Relaxed point defects in Al2S2Te (Cc)

Each is one defect in a periodic cell, named by the atoms that it adds and removes. Nearby atoms may have rearranged, and its site needn't be the most stable one. Unless it was free, the lattice is the bulk crystal's, which may come from another functional.

P in place of one S atom (Al20PS19Te10, charge -1), loosely relaxed in r2SCAN+rVV10:
50
Lattice="7.9497 0 6.2192 -9.5134 -3.4764 5.9228 5.8211 -10.4293 0.0988" pbc="T T T"
Te 1.92 -2.758 0.333
Al 5.878 -9.893 2.199
Al 0.08 -6.416 2.171
Al -1.902 -2.945 2.324
Al 3.928 -6.452 2.376
S 4.075 -11.144 3.029
S 4.099 -4.199 2.998
S 1.96 -7.39 3.106
S 1.935 -0.452 3.116
Te -0.014 -11.181 3.398
Te 0.012 -4.203 3.382
Te 5.767 -7.72 3.538
Al -1.778 -7.496 5.19
Al -3.776 -11.044 5.326
Al 4.048 -10.957 5.298
Al -3.765 -3.972 5.325
Al 4.076 -3.978 5.288
Al 2.068 -7.457 5.399
Al 9.889 -7.451 5.391
Al 7.891 -10.91 5.493
Al 7.925 -3.959 5.523
S -3.579 -6.236 5.896
S -5.711 -9.922 6.011
S 2.229 -9.716 5.989
S -5.714 -3.021 6.019
S 2.266 -2.737 5.999
S 0.105 -6.51 6.112
S 8.051 -6.232 6.095
S 5.93 -9.979 6.229
S 5.957 -3.014 6.24
Te -1.905 -9.686 6.413
Te -1.856 -2.734 6.42
Te 3.932 -6.177 6.527
Te 9.767 -9.658 6.613
Al -3.617 -6.44 8.188
Al 2.206 -9.919 8.281
Al 2.21 -2.962 8.295
Al 0.187 -13.415 8.404
Al 0.234 -6.441 8.412
Al 6.04 -9.923 8.523
S 0.4 -11.153 9.014
S 0.428 -4.208 8.996
S 6.229 -7.664 9.108
S -1.723 -7.388 9.14
S 4.089 -10.848 9.217
S 4.099 -3.919 9.244
Te -3.738 -4.237 9.397
Te 2.133 -7.709 9.483
Al 0.275 -3.955 11.331
P 4.177 -13.301 12.05

P in place of one S atom (Al20PS19Te10, charge +1), loosely relaxed in r2SCAN+rVV10:
50
Lattice="7.9497 0 6.2192 -9.5134 -3.4764 5.9228 5.8211 -10.4293 0.0988" pbc="T T T"
Al 0.065 -6.385 2.235
Al 5.857 -9.878 2.273
Al -1.93 -2.874 2.327
Al 3.884 -6.367 2.365
S 4.029 -11.075 3.1
S 1.961 -7.407 3.087
S 4.054 -4.125 3.061
S 1.939 -0.458 3.107
Te 0.129 -4.043 3.227
Te 0.055 -11.037 3.327
Te 5.879 -7.542 3.396
Al -7.684 -3.986 5.181
Al -3.811 -11.121 5.319
Al -1.792 -7.528 5.262
Al -3.78 -4.039 5.322
Al 4.024 -10.991 5.379
Al 2.026 -7.534 5.395
Al 4.052 -4.017 5.365
Al 7.862 -10.98 5.499
Al 9.866 -7.498 5.463
Al 7.881 -4.049 5.515
S -5.715 -9.917 5.982
S -3.616 -6.302 5.958
S -5.71 -3.022 6.008
S 2.177 -9.778 6.064
S 0.105 -6.48 6.089
Te -7.506 -6.398 6.107
S 2.221 -2.813 6.069
S 5.924 -9.951 6.204
S 8.003 -6.312 6.153
S 5.951 -3.014 6.224
Te -1.821 -9.836 6.321
Te -1.757 -2.874 6.31
Te 4.064 -6.377 6.376
Te 9.837 -9.795 6.543
Al -3.636 -6.396 8.259
Al 0.174 -13.352 8.408
Al 2.181 -9.874 8.364
Al 0.185 -6.352 8.406
Al 2.192 -2.921 8.374
Al 6.009 -9.856 8.514
S 0.361 -11.084 9.078
S -1.727 -7.41 9.113
S 0.378 -4.132 9.057
S 4.08 -10.856 9.201
S 6.196 -7.602 9.172
S 4.098 -3.939 9.22
Te 2.242 -7.507 9.343
Te -3.646 -4.098 9.316
P 4.141 -13.373 12.122
